Relaxed surfaces of CaRu2B2 (Fddd)

Miller indices refer to the conventional cell with roughly a = 6.6 Å, b = 9.1 Å, c = 9.8 Å. A slab's termination, or an adsorbate's site, needn't be the most stable one. Unless it was free, the lattice is the bulk crystal's, which may come from another functional.

A (111) slab (12 B, 6 Ca and 12 Ru atoms), relaxed in r2SCAN:
30
Lattice="5.5985 0 0 -1.8284 5.5773 0 0 0 27.7602" pbc="T T F"
Ca 4.203 0.925 7.706
Ru 1.353 1.865 8.06
B 2.745 3.305 8.111
B 1.954 0.23 9.059
Ru -1.321 4.211 9.055
B 0.003 2.706 9.45
Ru 1.457 4.268 9.359
Ru 0.509 0.967 10.469
B 2.969 4.94 10.602
Ca 3.284 1.995 10.994
Ca 0.424 4.171 12.166
B 0.81 1.196 12.493
Ru 3.214 5.171 12.659
B 3.617 3.404 13.616
Ru 2.26 1.776 13.825
Ru -0.544 1.963 13.936
B 3.696 0.335 14.144
Ru 2.271 4.145 15.101
B 0.905 2.543 15.267
Ca -0.537 5.145 15.594
Ca 4.03 1.744 16.766
B 2.516 4.377 17.158
Ru 1.207 2.772 17.291
B 1.712 1.033 18.31
Ru -1.57 5.048 18.401
B -0.239 3.509 18.701
Ru 1.208 5.105 18.706
B 4.569 0.434 19.649
Ru 0.362 1.874 19.7
Ca 3.11 2.814 20.054

A (101) slab (16 B, 8 Ca and 16 Ru atoms), relaxed in r2SCAN:
40
Lattice="5.8694 0 0 0 9.1883 0 0 0 24.5286" pbc="T T F"
Ru 4.351 0.941 7.411
Ru 1.417 8.247 7.411
B 2.549 0.595 8.247
B 5.484 8.593 8.247
B 5.133 2.457 8.443
B 2.199 6.732 8.443
Ca 2.523 3.311 8.495
Ca 5.457 5.877 8.495
Ru 0.696 1.097 9.013
Ru 3.63 8.091 9.013
Ru 5.596 3.479 10.127
Ru 2.661 5.709 10.127
Ca 3.849 1.181 10.913
B 0.965 1.894 10.883
B 3.8 4.015 10.936
B 0.865 5.173 10.936
B 3.9 7.295 10.883
Ca 0.915 8.008 10.913
Ru 1.974 3.498 11.703
Ru 4.909 5.691 11.703
Ru 1.044 1.097 12.826
Ru 3.979 8.092 12.826
B 5.088 0.579 13.593
B 2.053 2.701 13.645
Ca 5.038 3.413 13.616
Ca 2.104 5.775 13.616
B 4.988 6.488 13.645
B 2.153 8.609 13.593
Ru 3.292 1.115 14.402
Ru 0.357 8.073 14.402
Ru 2.323 3.497 15.515
Ru 5.257 5.692 15.515
Ca 0.496 1.283 16.034
Ca 3.431 7.905 16.034
B 3.754 2.138 16.085
B 0.82 7.051 16.085
B 0.47 3.999 16.282
B 3.404 5.189 16.282
Ru 4.536 3.653 17.118
Ru 1.602 5.535 17.118

A (110) slab (16 B, 8 Ca and 16 Ru atoms), relaxed in r2SCAN:
40
Lattice="5.5985 0 0 0 9.8413 0 0 0 24.7812" pbc="T T F"
B 1.739 1.33 7.918
B 4.539 8.511 7.918
Ru 3.233 0.111 8.518
Ru 0.354 2.632 8.541
Ca 3.209 3.544 8.454
Ca 0.41 6.297 8.454
Ru 3.153 7.209 8.541
Ru 0.434 9.73 8.518
B 4.652 1.219 9.451
B 1.853 8.623 9.451
B 0.957 3.618 10.17
B 3.756 6.224 10.17
Ru 2.379 4.84 10.977
Ru 5.178 5.001 10.977
Ca 2.288 1.217 11.121
Ru 5.112 2.321 11.122
Ru 2.313 7.52 11.122
Ca 5.087 8.624 11.121
B 3.776 3.712 11.954
B 0.976 6.13 11.954
B 5.367 1.209 12.827
B 2.567 8.632 12.827
Ru 4.03 2.599 13.659
Ca 1.256 3.703 13.66
Ca 4.055 6.138 13.66
Ru 1.231 7.242 13.659
Ru 1.164 0.081 13.804
Ru 3.964 9.761 13.804
B 2.587 1.303 14.611
B 5.386 8.538 14.611
B 4.49 3.702 15.33
B 1.691 6.139 15.33
Ru 3.19 2.288 16.24
Ru 0.391 7.553 16.24
Ca 0.335 1.377 16.327
Ru 0.311 4.809 16.263
Ru 3.11 5.032 16.263
Ca 3.134 8.465 16.327
B 1.804 3.591 16.864
B 4.604 6.251 16.864

A (010) slab (12 B, 6 Ca and 12 Ru atoms), relaxed in r2SCAN:
30
Lattice="5.8694 0 0 -2.3813 5.3646 0 0 0 27.8017" pbc="T T F"
B 1.467 0 7.927
Ca 4.402 0 8.125
Ru 1.385 1.955 8.17
Ru -0.831 3.409 8.17
B 3.211 2.682 8.848
B 0.277 2.682 9.843
Ca 1.467 0 10.537
Ru 4.345 1.958 10.455
Ru 2.078 3.407 10.455
B 4.402 0 11.09
B 3.211 2.682 12.115
Ru 3.287 0.733 12.756
Ca 0.277 2.682 12.769
Ru 3.136 4.631 12.756
B 1.467 0 13.386
B 4.402 0 14.415
Ru 0.352 0.733 15.046
Ca 3.211 2.682 15.032
Ru 0.202 4.631 15.046
B 0.277 2.682 15.687
B 1.467 0 16.711
Ca 4.402 0 17.264
Ru 1.41 1.958 17.346
Ru -0.856 3.407 17.346
B 3.211 2.682 17.959
B 0.277 2.682 18.954
Ru 4.32 1.955 19.632
Ru 2.103 3.409 19.632
Ca 1.467 0 19.677
B 4.402 0 19.875
